Relaxed point defects in LiTa2N3 (C2/m)

Each is one defect in a periodic cell, named by the atoms that it adds and removes. Nearby atoms may have rearranged, and its site needn't be the most stable one. Unless it was free, the lattice is the bulk crystal's, which may come from another functional.

One interstitial H atom (HLi8N24Ta16), relaxed in r2SCAN with the lattice free:
49
Lattice="-6.1639 -4.5954 -4.9849 1.7318 0 10.0057 -6.1639 4.5954 -4.9849" pbc="T T T"
N -11.465 -0.004 -8.753
N -9.751 -0.004 -6.3
Li -8.844 -1.534 -5.027
Li -8.844 1.525 -5.027
Ta -6.198 -0.004 -4.859
N -5.253 -1.51 -3.759
N -5.253 1.501 -3.759
N -7.926 -0.004 -3.735
Ta -9.53 -0.004 -2.574
Ta -4.442 -2.961 -2.514
Ta -7.064 -1.694 -2.488
Ta -7.064 1.685 -2.488
Ta -4.442 2.952 -2.514
Ta -4.505 -0.004 -2.417
N -6.22 -0.004 -1.327
N -6.194 -3.086 -1.161
N -8.847 -1.488 -1.239
N -3.499 -1.488 -1.231
N -8.847 1.48 -1.239
N -3.499 1.479 -1.231
N -6.194 3.077 -1.161
Li -5.314 -1.556 0.01
Li -5.314 1.547 0.01
Ta -7.964 -0.004 0.16
Ta -2.732 -0.004 0.166
N -1.753 -1.522 1.225
N -1.753 1.514 1.225
N -7.074 -1.529 1.26
N -4.486 -0.004 1.274
N -7.074 1.52 1.26
N -4.442 -3.11 1.356
N -4.442 3.101 1.356
Ta -0.739 -0.004 2.442
Ta -6.266 -2.911 2.53
Ta -3.497 -1.545 2.502
Ta -6.111 -0.004 2.489
Ta -3.497 1.536 2.502
Ta -6.266 2.902 2.53
N -2.732 -0.004 3.677
N -5.284 -1.531 3.769
N -5.284 1.522 3.769
Ta 0.841 -0.004 4.895
Li -4.36 -2.85 5.001
Li -1.787 -1.5 5.003
Li -1.787 1.491 5.003
Li -4.36 2.841 5.001
N -0.807 -0.004 6.401
N 0.793 -0.004 8.682
H 1.39 -0.004 9.506
